Relaxed structures from a DFT study of an adlayer of (CH3)3CN on Si-terminated Mo3Si(110)

They can include metastable forms and reference structures, such as a clean host or a free molecule. Learned potentials proposed many of the starting structures, and made any amorphous part.

A slab (C24H54Mo48N6Si24), relaxed in rev-vdW-DF2 with the first 32 atoms held:
156
Lattice="11.9807 0 0 -3.9936 11.2955 0 0 0 25" pbc="T T F"
Si 5.99 0 6
Si 9.984 1.412 6
Si 1.997 2.824 6
Si 5.99 4.236 6
Si -1.997 5.648 6
Si 1.997 7.06 6
Si 5.99 8.472 6
Si -1.997 9.884 6
Mo 0.499 0.706 6.865
Mo 3.494 0.706 6.865
Mo -0.499 3.53 6.865
Mo 8.486 3.53 6.865
Mo 4.493 6.354 6.865
Mo 7.488 6.354 6.865
Mo 0.499 9.178 6.865
Mo 3.494 9.178 6.865
Mo 7.987 0.706 7.729
Mo 5.99 2.118 7.729
Mo 3.994 3.53 7.729
Mo 1.997 4.942 7.729
Mo 0 6.354 7.729
Mo -1.997 7.766 7.729
Mo 7.987 9.178 7.729
Mo 5.99 10.589 7.729
Mo 1.498 2.118 8.594
Mo 10.483 2.118 8.594
Mo 6.489 4.942 8.594
Mo 9.485 4.942 8.594
Mo 2.496 7.766 8.594
Mo 5.491 7.766 8.594
Mo -1.498 10.589 8.594
Mo 1.498 10.589 8.594
Si 0.005 0.017 9.422
Si 3.995 1.421 9.436
Si 7.971 2.86 9.447
Si 0.01 4.263 9.449
Si 8.002 7.034 9.447
Si 0.02 8.478 9.439
Si 3.978 5.694 9.473
Si 3.981 9.835 9.464
Mo 9.383 0.622 10.313
Mo 5.443 3.472 10.29
Mo 2.502 3.64 10.286
Mo -1.432 6.45 10.319
Mo -2.551 9.108 10.308
Mo 6.563 9.242 10.264
Mo 6.56 0.778 10.355
Mo 1.411 6.298 10.358
Mo 0.009 2.138 11.125
Mo 9.994 3.498 11.088
Mo 6.015 6.381 11.092
Mo 0.004 10.604 11.116
Mo 2.017 0.73 11.157
Mo 1.986 9.175 11.187
Mo 8.027 4.991 11.301
Mo 3.982 7.773 11.325
Mo 7.492 10.732 12.05
Mo 4.467 2.032 12.112
Mo 3.545 5.011 12.146
Mo 7.418 2.221 12.204
Mo -0.498 7.929 12.176
Mo 4.552 10.493 12.185
Mo 8.478 7.698 12.277
Si 9.862 1.481 12.62
Si 5.885 4.266 12.61
Si -1.639 5.593 12.63
Si 6.145 8.477 12.595
Si -2.107 9.957 12.64
Si 2.102 2.849 12.668
Si 2.118 11.232 12.735
Si 1.712 6.845 12.768
Mo 0.539 4.671 13.294
N 8.719 5.779 13.263
N 3.401 6.89 13.279
N 10.135 0.04 13.611
N 5.795 1.394 13.709
N -2 8.643 13.817
H 7.869 3.272 14.25
H 9.633 3.536 14.396
H 0.4 1.018 14.458
H 6.369 5.662 14.515
H -0.791 10.873 14.534
H 5.771 7.67 14.621
H 3.318 1.41 14.682
C 8.501 5.329 14.672
H 0.397 8.814 14.691
H 11.177 2.235 14.816
C 8.654 3.831 14.793
C 3.679 7.042 14.758
H 4.581 8.986 14.802
H 4.651 5.089 14.908
H 2.342 8.702 14.917
C 10.477 0.175 15.047
H 7.85 9.811 14.953
C -0.433 1.252 15.137
N 0.48 4.482 15.06
C 4.829 7.954 15.098
C 5.463 1.42 15.185
H 3.972 2.967 15.168
H 2.913 5.091 15.225
C 7.192 5.854 15.212
H -2.246 6.942 15.199
H 1.104 10.57 15.236
H -2.427 11.069 15.209
H 8.703 1.357 15.334
H 7.28 6.939 15.341
H 1.599 7.115 15.307
C -1.632 9.038 15.27
C -1.475 10.546 15.328
C 4.024 1.89 15.364
H -1.439 5.389 15.388
C 3.841 5.655 15.378
H -0.299 7.357 15.405
C 2.494 7.731 15.406
C 9.602 5.922 15.528
C -0.264 8.447 15.486
H 6.213 3.418 15.597
C 7.07 10.199 15.618
H 2.75 11.041 15.681
C 5.688 0.025 15.768
H 6.323 9.421 15.761
C 9.246 0.559 15.851
H 8.6 3.553 15.852
C 6.252 2.416 16.037
H 4.584 10.99 15.951
H -0.062 1.328 16.166
H 7.287 2.116 16.198
H 1.617 2.399 16.16
H 6.953 5.409 16.19
H 4.99 7.931 16.189
H 8.468 8.246 16.224
H -1.044 10.842 16.296
H 3.71 1.704 16.4
H 10.592 3.139 16.424
C 0.533 4.26 16.528
H 4.048 5.732 16.46
H 2.676 7.912 16.479
C -2.53 8.641 16.487
H 0.15 8.73 16.468
H 9.316 5.901 16.588
H 7.502 10.423 16.602
H 2.642 3.748 16.673
C 1.67 3.27 16.817
H 1.415 11.287 16.835
H 9.517 0.9 16.864
H 5.769 2.47 17.026
C -0.793 3.709 17.133
H 1.832 5.942 17.099
H 0.086 6.319 17.148
H -2.027 7.895 17.112
H -2.687 9.528 17.114
C 0.84 5.543 17.323
H -1.415 4.523 17.52
H 1.612 2.933 17.864
H -0.548 3.05 17.979
H 0.813 5.284 18.394

A slab (C24H54Mo48N6Si24), relaxed in rev-vdW-DF2 with the first 32 atoms held:
156
Lattice="11.9807 0 0 -3.9936 11.2955 0 0 0 25" pbc="T T F"
Si 5.99 0 6
Si 9.984 1.412 6
Si 1.997 2.824 6
Si 5.99 4.236 6
Si -1.997 5.648 6
Si 1.997 7.06 6
Si 5.99 8.472 6
Si -1.997 9.884 6
Mo 0.499 0.706 6.865
Mo 3.494 0.706 6.865
Mo -0.499 3.53 6.865
Mo 8.486 3.53 6.865
Mo 4.493 6.354 6.865
Mo 7.488 6.354 6.865
Mo 0.499 9.178 6.865
Mo 3.494 9.178 6.865
Mo 7.987 0.706 7.729
Mo 5.99 2.118 7.729
Mo 3.994 3.53 7.729
Mo 1.997 4.942 7.729
Mo 0 6.354 7.729
Mo -1.997 7.766 7.729
Mo 7.987 9.178 7.729
Mo 5.99 10.589 7.729
Mo 1.498 2.118 8.594
Mo 10.483 2.118 8.594
Mo 6.489 4.942 8.594
Mo 9.485 4.942 8.594
Mo 2.496 7.766 8.594
Mo 5.491 7.766 8.594
Mo -1.498 10.589 8.594
Mo 1.498 10.589 8.594
Si 0 0.019 9.424
Si 4 1.434 9.423
Si 0.012 4.255 9.447
Si 0.011 8.476 9.417
Si 7.982 2.882 9.47
Si 3.983 5.697 9.476
Si 8.002 7.032 9.471
Si 3.999 9.845 9.455
Mo 9.401 0.628 10.338
Mo 6.59 0.791 10.28
Mo 5.46 3.496 10.348
Mo 2.521 3.638 10.294
Mo 1.404 6.295 10.34
Mo -1.432 6.452 10.3
Mo -2.555 9.12 10.319
Mo 6.558 9.241 10.279
Mo 2 0.741 11.148
Mo -0.008 2.143 11.14
Mo 9.992 3.514 11.113
Mo 6.003 6.391 11.12
Mo 1.981 9.192 11.118
Mo -0.004 10.637 11.072
Mo 3.966 7.79 11.304
Mo 7.999 5 11.371
Mo 4.494 2.036 12.104
Mo 3.499 5.091 12.15
Mo -0.474 8.001 12.14
Mo 7.485 10.742 12.056
Mo 7.434 2.219 12.171
Mo 4.535 10.527 12.213
Mo 8.472 7.702 12.268
Si 2.092 2.856 12.636
Si -1.587 5.619 12.602
Si 6.122 8.498 12.613
Si 2.065 11.273 12.57
Si 9.869 1.501 12.698
Si -2.129 9.998 12.659
Si 5.811 4.302 12.777
Si 1.632 6.85 12.757
Mo 0.538 4.612 13.332
N 8.81 5.827 13.297
N 3.292 7.024 13.273
N 10.138 0.03 13.659
N 5.94 2.795 13.706
N -1.651 8.779 13.825
H 3.725 1.524 14.366
H 8 3.413 14.368
H 4.031 9.518 14.367
H 0.109 10.707 14.433
H 9.762 3.601 14.537
H 5.636 7.526 14.543
H 2.288 9.254 14.472
H 0.61 0.198 14.628
H 6.591 5.617 14.65
C 8.684 5.448 14.746
C 3.491 7.436 14.706
H 0.724 8.415 14.839
H 2.5 0.023 14.897
H -0.212 1.738 14.851
C 8.788 3.948 14.91
C 3.247 8.933 14.887
H 5.851 0.25 15.046
H 3.541 3.179 14.985
H 7.408 9.284 14.985
C 5.551 2.422 15.117
N 0.449 4.369 15.09
H 4.936 5.986 15.071
H 7.432 7.106 15.132
C 6.513 11.266 15.105
C -0.148 0.711 15.238
H 7.311 1.214 15.245
C 4.055 2.226 15.151
H -2.106 7.122 15.172
C 4.861 7.07 15.167
C -1.208 9.191 15.23
C -0.697 10.617 15.174
C 7.405 6.016 15.257
H -1.235 5.599 15.382
H 1.537 6.671 15.388
C 6.264 1.143 15.532
C 9.793 6.104 15.535
H 5.707 9.317 15.519
H 2.892 5.577 15.614
C 2.594 6.635 15.637
C -0.015 8.353 15.642
C 6.667 9.83 15.581
H 9.156 1.593 15.664
H -0.257 7.304 15.788
C 9.44 0.59 16.001
H 8.722 3.69 15.974
H 5.348 4.429 15.954
H 3.283 9.199 15.956
H 4.555 11.248 16.012
H 3.752 1.81 16.12
H 1.663 2.306 16.208
C 5.826 3.476 16.199
H 5.035 7.353 16.217
H -0.312 10.914 16.163
H 0.182 0.74 16.287
H 10.782 2.665 16.259
H 7.228 5.781 16.315
H 8.981 8.354 16.272
C -2.289 9.18 16.332
H -2.854 10.114 16.321
H 6.887 3.636 16.392
H 6.19 0.996 16.622
C 0.45 4.085 16.551
H 9.55 6.117 16.61
H 0.433 8.745 16.57
H 6.981 9.82 16.636
H 2.583 3.736 16.738
H 2.735 7.026 16.657
C 1.646 3.182 16.863
H 9.812 0.663 17.035
C -0.847 3.381 16.994
H 5.372 3.115 17.135
H 10.338 4.11 17.181
H -0.177 6.078 17.288
H -1.782 9.115 17.308
C 0.565 5.303 17.499
H 1.562 5.745 17.51
H -0.655 2.847 17.937
H 1.587 2.843 17.91
H 0.364 4.926 18.514

A slab (C24H54Mo48N6Si24), relaxed in rev-vdW-DF2 with the first 32 atoms held:
156
Lattice="11.9807 0 0 -3.9936 11.2955 0 0 0 25" pbc="T T F"
Si 5.99 0 6
Si 9.984 1.412 6
Si 1.997 2.824 6
Si 5.99 4.236 6
Si -1.997 5.648 6
Si 1.997 7.06 6
Si 5.99 8.472 6
Si -1.997 9.884 6
Mo 0.499 0.706 6.865
Mo 3.494 0.706 6.865
Mo -0.499 3.53 6.865
Mo 8.486 3.53 6.865
Mo 4.493 6.354 6.865
Mo 7.488 6.354 6.865
Mo 0.499 9.178 6.865
Mo 3.494 9.178 6.865
Mo 7.987 0.706 7.729
Mo 5.99 2.118 7.729
Mo 3.994 3.53 7.729
Mo 1.997 4.942 7.729
Mo 0 6.354 7.729
Mo -1.997 7.766 7.729
Mo 7.987 9.178 7.729
Mo 5.99 10.589 7.729
Mo 1.498 2.118 8.594
Mo 10.483 2.118 8.594
Mo 6.489 4.942 8.594
Mo 9.485 4.942 8.594
Mo 2.496 7.766 8.594
Mo 5.491 7.766 8.594
Mo -1.498 10.589 8.594
Mo 1.498 10.589 8.594
Si 11.969 0.01 9.423
Si 4.001 1.425 9.44
Si 7.968 2.862 9.443
Si 0.011 4.247 9.447
Si 0.015 8.481 9.423
Si 3.983 5.683 9.482
Si 7.989 7.036 9.465
Si 3.987 9.829 9.476
Mo 9.39 0.626 10.273
Mo 6.569 0.778 10.348
Mo 5.455 3.468 10.311
Mo 2.502 3.618 10.306
Mo 1.415 6.279 10.312
Mo -1.434 6.455 10.274
Mo -2.574 9.117 10.304
Mo 6.539 9.22 10.349
Mo 2.028 0.692 11.147
Mo 0.041 2.114 11.139
Mo 10 3.494 11.066
Mo 6 6.362 11.12
Mo 0.036 10.592 11.101
Mo 2.001 9.152 11.155
Mo 8.023 4.969 11.304
Mo 3.995 7.727 11.367
Mo 4.522 1.994 12.136
Mo -0.478 7.93 12.143
Mo 4.523 10.489 12.133
Mo 7.467 10.713 12.088
Mo 7.46 2.187 12.225
Mo 3.534 4.977 12.163
Mo 8.48 7.66 12.265
Si 9.92 1.464 12.55
Si 5.889 4.243 12.647
Si -1.644 5.607 12.552
Si -2.082 9.923 12.61
Si 2.185 2.748 12.68
Si 1.623 6.783 12.711
Si 2.115 11.196 12.717
Si 6.194 8.467 12.82
Mo 0.47 4.472 13.016
N 8.765 5.775 13.275
N 3.275 6.823 13.279
N 5.913 1.341 13.742
N 5.959 10.008 13.682
N -1.803 8.674 13.812
H 8.075 3.278 14.121
H 9.849 3.51 14.285
H 11.702 0.62 14.443
H 2.29 8.9 14.453
H 4.012 9.175 14.548
H -0.363 10.829 14.491
H 5.545 7.064 14.61
C 8.874 3.78 14.7
N 0.29 4.117 14.747
H 6.554 5.216 14.749
C 8.679 5.27 14.684
C 3.419 7.101 14.743
H 8.299 10.266 14.802
H 9.34 1.173 14.932
H 3.528 1.579 14.881
H 0.602 8.566 14.871
H -2.033 11.197 14.913
C 3.199 8.581 14.972
H 4.783 5.534 15.099
C 6.21 10.474 15.092
C 7.613 11.05 15.125
C 5.672 1.41 15.243
H 4.36 3.108 15.154
H -1.221 5.512 15.241
C 4.751 6.624 15.221
C -1.441 9.111 15.24
C -1.159 10.609 15.212
H 4.191 11.181 15.203
C 7.38 5.653 15.317
H 1.373 6.511 15.288
H 7.288 6.743 15.304
H -2.219 6.969 15.28
H 1.376 10.524 15.284
H 2.591 5.242 15.443
C 9.183 0.233 15.475
H 1.493 1.914 15.514
C 4.318 2.053 15.466
C 9.78 5.911 15.505
C 2.412 6.317 15.564
C -0.152 8.417 15.649
H 10.804 2.159 15.73
H 6.575 3.333 15.68
H 8.805 3.424 15.726
H -0.302 7.343 15.768
H 6.651 8.459 15.824
C 5.746 0.031 15.918
H 8.541 8.459 15.922
H 7.655 1.939 15.985
C 6.629 2.299 16.026
H 2.47 3.331 15.961
H 3.09 8.801 16.045
H 11.893 0.084 16.135
C 0.359 3.646 16.145
C 1.584 2.75 16.219
C 6.13 9.363 16.15
H -0.853 10.954 16.208
H 2.775 11.076 16.208
H 4.926 6.867 16.279
C -2.507 8.841 16.34
H 7.321 5.302 16.36
H 5.099 9.1 16.394
H 4.064 2.007 16.534
C -0.86 2.807 16.546
H 9.229 0.438 16.557
H 9.598 5.76 16.581
H 2.551 6.595 16.619
H 0.224 8.822 16.604
H 5.15 0.039 16.844
H 10.284 3.439 16.859
H -2.736 9.766 16.887
H -0.112 5.622 17.046
H 6.311 2.283 17.082
H -2.147 8.11 17.075
H 6.611 9.718 17.075
H 1.705 2.348 17.238
C 0.502 4.737 17.239
H -0.58 2.179 17.406
H 1.539 5.048 17.382
H 0.161 4.297 18.189

A slab (C28H63Mo48N7Si24), relaxed in rev-vdW-DF2 with the first 32 atoms held:
170
Lattice="11.9807 0 0 -3.9936 11.2955 0 0 0 25" pbc="T T F"
Si 5.99 0 6
Si 9.984 1.412 6
Si 1.997 2.824 6
Si 5.99 4.236 6
Si -1.997 5.648 6
Si 1.997 7.06 6
Si 5.99 8.472 6
Si -1.997 9.884 6
Mo 0.499 0.706 6.865
Mo 3.494 0.706 6.865
Mo -0.499 3.53 6.865
Mo 8.486 3.53 6.865
Mo 4.493 6.354 6.865
Mo 7.488 6.354 6.865
Mo 0.499 9.178 6.865
Mo 3.494 9.178 6.865
Mo 7.987 0.706 7.729
Mo 5.99 2.118 7.729
Mo 3.994 3.53 7.729
Mo 1.997 4.942 7.729
Mo 0 6.354 7.729
Mo -1.997 7.766 7.729
Mo 7.987 9.178 7.729
Mo 5.99 10.589 7.729
Mo 1.498 2.118 8.594
Mo 10.483 2.118 8.594
Mo 6.489 4.942 8.594
Mo 9.485 4.942 8.594
Mo 2.496 7.766 8.594
Mo 5.491 7.766 8.594
Mo -1.498 10.589 8.594
Mo 1.498 10.589 8.594
Si 0.023 0.024 9.446
Si 8.019 2.875 9.446
Si 7.994 7.074 9.441
Si 3.972 1.389 9.474
Si -0.011 4.229 9.457
Si 4.009 5.685 9.451
Si -0.015 8.519 9.467
Si 4.036 9.873 9.452
Mo 6.522 0.824 10.21
Mo -1.491 6.453 10.249
Mo 6.598 9.271 10.231
Mo 5.37 3.459 10.289
Mo 2.613 3.618 10.322
Mo 1.458 6.305 10.313
Mo -2.59 9.127 10.339
Mo 9.465 0.66 10.399
Mo 2.036 9.246 11.042
Mo 0.005 2.137 11.117
Mo 8.009 5.006 11.15
Mo 6.04 6.341 11.13
Mo 1.992 0.698 11.174
Mo 10.018 3.536 11.335
Mo 4 7.717 11.261
Mo 0.011 10.634 11.359
Mo 7.465 2.291 11.964
Mo 0.491 4.868 12.096
Mo -0.447 7.856 12.079
Mo 4.39 10.388 12.066
Mo 3.552 5.04 12.237
Mo 7.58 10.702 12.239
Si 6.249 8.479 12.485
Si 6.127 0.2 12.57
Si 5.906 4.199 12.639
Si 2.164 2.765 12.651
Si -1.842 5.762 12.655
Si 1.825 7.189 12.664
Si -2.261 9.686 12.761
Si 9.937 1.197 12.882
Mo 4.585 2.089 13.205
N 9.117 2.692 13.23
Mo 8.496 7.529 13.237
N -0.571 9.675 13.222
N 3.356 7.013 13.446
N 1.868 4.272 13.552
H 3.359 9.474 13.617
N 10.608 0.159 14.093
H 1.754 9.32 14.235
H 5.953 7.035 14.328
H 5.055 9.537 14.294
H 7.079 4.318 14.539
H 8.608 5.18 14.508
C 4.028 9.203 14.466
H 0.166 7.585 14.643
C 8.829 3.023 14.655
C 3.883 7.677 14.71
C -0.236 9.688 14.675
H 1.466 11.037 14.682
H 6.909 2.08 14.787
H 0.443 2.586 14.79
H 6.547 9.051 14.828
H 8.243 0.932 14.911
H -1.215 3.859 14.937
C 8.108 4.312 14.924
H -0.151 5.31 14.906
C 1.208 9.995 14.894
H 2.911 0.353 14.994
N 4.617 1.928 14.991
C 1.74 4.269 15.028
N 8.515 7.34 15.015
H 3.475 5.435 15.093
C 5.196 7.037 15.116
H -1.471 7.975 15.139
C 7.915 1.936 15.191
H 10.675 2.13 15.241
C -0.435 8.29 15.229
H -2.201 10.28 15.242
H 2.084 2.176 15.307
H 1.22 6.309 15.337
H 3.646 9.789 15.305
C 1.27 2.898 15.43
C 10.153 3.071 15.38
H 3.77 3.74 15.368
H 5.061 5.995 15.42
H 8.12 9.461 15.392
C -1.173 10.63 15.386
H 0.765 0.62 15.544
C 0.776 5.332 15.487
C 3.098 4.558 15.601
C 7.064 9.616 15.593
C 6.746 11.085 15.566
H -1.853 5.602 15.71
H 1.984 7.908 15.861
H 1.493 9.783 15.927
H 5.747 3.95 15.959
H 8.052 4.41 16.011
C 3.02 7.615 16.011
H 5.585 7.587 15.972
C -0.04 0.461 16.256
H 7.871 2.014 16.281
H -0.112 8.247 16.28
H 4.647 10.857 16.345
H 6.492 0.497 16.398
C 4.849 2.003 16.478
H 0.943 2.885 16.476
H 10.039 3.263 16.457
H 3.045 6.649 16.508
C 8.717 7.089 16.489
H -0.972 10.632 16.466
C 9.6 0.02 16.594
H 0.551 5.212 16.559
H 6.909 5.8 16.591
H 6.809 9.188 16.566
H -0.308 1.406 16.734
H 3.064 4.734 16.685
C -2.096 6.08 16.653
H 3.465 8.338 16.714
H 9.446 1.073 16.829
C 5.595 3.326 16.841
C 5.658 0.801 17.031
H -1.194 6.583 17.014
H -2.036 8.884 16.976
H 2.914 1.124 17.134
H -3.669 11.09 17.052
C 7.45 6.534 17.186
H 1.011 11.232 17.191
H 2.98 2.889 17.294
H 6.577 3.125 17.286
C 3.565 1.973 17.353
H 9.627 5.299 17.383
C -2.852 8.293 17.389
H 6.755 7.339 17.451
H 5.959 10.839 17.522
H 5.016 3.908 17.572
H 8.3 8.959 17.639
H 6.058 1.093 18.014
H 7.762 6.06 18.129
H -2.498 7.854 18.335
H 3.907 1.872 18.395

A slab (C28H63Mo48N7Si24), relaxed in rev-vdW-DF2 with the first 32 atoms held:
170
Lattice="11.9807 0 0 -3.9936 11.2955 0 0 0 25" pbc="T T F"
Si 5.99 0 6
Si 9.984 1.412 6
Si 1.997 2.824 6
Si 5.99 4.236 6
Si -1.997 5.648 6
Si 1.997 7.06 6
Si 5.99 8.472 6
Si -1.997 9.884 6
Mo 0.499 0.706 6.865
Mo 3.494 0.706 6.865
Mo -0.499 3.53 6.865
Mo 8.486 3.53 6.865
Mo 4.493 6.354 6.865
Mo 7.488 6.354 6.865
Mo 0.499 9.178 6.865
Mo 3.494 9.178 6.865
Mo 7.987 0.706 7.729
Mo 5.99 2.118 7.729
Mo 3.994 3.53 7.729
Mo 1.997 4.942 7.729
Mo 0 6.354 7.729
Mo -1.997 7.766 7.729
Mo 7.987 9.178 7.729
Mo 5.99 10.589 7.729
Mo 1.498 2.118 8.594
Mo 10.483 2.118 8.594
Mo 6.489 4.942 8.594
Mo 9.485 4.942 8.594
Mo 2.496 7.766 8.594
Mo 5.491 7.766 8.594
Mo -1.498 10.589 8.594
Mo 1.498 10.589 8.594
Si 0.021 0.024 9.446
Si 8.019 2.875 9.446
Si 7.993 7.074 9.441
Si 3.971 1.389 9.474
Si -0.012 4.229 9.457
Si 4.009 5.685 9.452
Si -0.016 8.52 9.466
Si 4.035 9.873 9.452
Mo 6.521 0.824 10.21
Mo -1.492 6.454 10.248
Mo 6.596 9.272 10.232
Mo 5.368 3.459 10.288
Mo 2.612 3.619 10.322
Mo 1.456 6.305 10.312
Mo -2.592 9.127 10.338
Mo 9.464 0.66 10.399
Mo 2.034 9.246 11.042
Mo 0.002 2.138 11.117
Mo 8.007 5.006 11.15
Mo 6.038 6.342 11.13
Mo 1.99 0.699 11.174
Mo 10.016 3.536 11.336
Mo 3.998 7.718 11.262
Mo 0.009 10.635 11.359
Mo 7.463 2.292 11.964
Mo 0.487 4.87 12.095
Mo -0.451 7.858 12.079
Mo 4.387 10.388 12.068
Mo 3.549 5.04 12.237
Mo 7.577 10.702 12.239
Si 6.245 8.479 12.485
Si 6.123 0.202 12.57
Si 2.159 2.767 12.649
Si 5.903 4.199 12.639
Si -1.846 5.763 12.655
Si 1.821 7.19 12.664
Si -2.265 9.686 12.76
Si 9.934 1.198 12.883
Mo 4.58 2.091 13.205
N 9.113 2.693 13.231
Mo 8.491 7.529 13.238
N -0.575 9.676 13.222
N 3.353 7.014 13.444
N 1.861 4.273 13.553
H 3.35 9.474 13.615
N 10.602 0.16 14.095
H 1.747 9.325 14.238
H 5.948 7.039 14.333
H 5.048 9.54 14.29
H 7.075 4.322 14.537
H 8.607 5.181 14.508
C 4.02 9.205 14.463
H 0.159 7.587 14.647
C 8.823 3.024 14.656
C 3.876 7.679 14.709
C -0.243 9.691 14.676
H 1.457 11.042 14.685
H 6.901 2.085 14.785
H 0.437 2.578 14.784
H 6.537 9.051 14.827
H 8.233 0.933 14.91
H -1.221 3.856 14.943
C 8.104 4.314 14.924
H -0.163 5.307 14.898
C 1.2 9.999 14.897
H 2.902 0.355 14.991
N 4.609 1.931 14.991
C 1.729 4.266 15.027
N 8.508 7.34 15.016
H 3.457 5.44 15.097
C 5.187 7.039 15.119
H -1.478 7.978 15.14
C 7.906 1.939 15.19
H 10.666 2.128 15.247
C -0.442 8.293 15.231
H -2.21 10.282 15.238
H 2.08 2.172 15.3
H 3.638 9.791 15.301
C 1.264 2.891 15.424
C 10.145 3.07 15.384
H 3.759 3.747 15.37
H 5.051 5.996 15.418
H 1.2 6.304 15.359
H 8.109 9.46 15.394
C -1.183 10.633 15.384
C 0.757 5.322 15.489
H 0.756 0.618 15.555
C 3.084 4.56 15.603
C 7.052 9.616 15.593
C 6.736 11.084 15.569
H -1.861 5.6 15.716
H 1.971 7.904 15.848
H 1.484 9.787 15.93
H 5.739 3.954 15.957
H 8.047 4.412 16.011
C 3.008 7.618 16.006
H 5.572 7.585 15.978
C -0.052 0.459 16.264
H 7.861 2.017 16.279
H -0.121 8.252 16.284
H 4.634 10.856 16.342
H 6.483 0.502 16.4
C 4.84 2.008 16.478
H 0.936 2.874 16.471
H 10.027 3.262 16.462
H 3.037 6.655 16.508
C 8.709 7.09 16.49
H -0.985 10.636 16.465
C 9.587 0.018 16.593
H 0.521 5.186 16.556
H 6.901 5.8 16.589
H 6.796 9.185 16.565
H -0.321 1.403 16.741
H 3.047 4.737 16.688
C -2.103 6.083 16.657
H 3.445 8.347 16.708
H 9.433 1.071 16.83
C 5.585 3.331 16.84
C 5.649 0.806 17.032
H -1.201 6.589 17.013
H -2.05 8.889 16.976
H 2.905 1.128 17.132
H -3.685 11.086 17.06
C 7.442 6.533 17.186
H 1.001 11.238 17.192
H 2.97 2.892 17.293
H 6.566 3.131 17.287
C 3.555 1.977 17.352
H 9.623 5.305 17.391
C -2.864 8.295 17.391
H 6.745 7.338 17.451
H 5.943 10.835 17.522
H 5.005 3.915 17.568
H 8.287 8.958 17.642
H 6.048 1.099 18.015
H 7.753 6.058 18.129
H -2.507 7.856 18.336
H 3.897 1.876 18.394
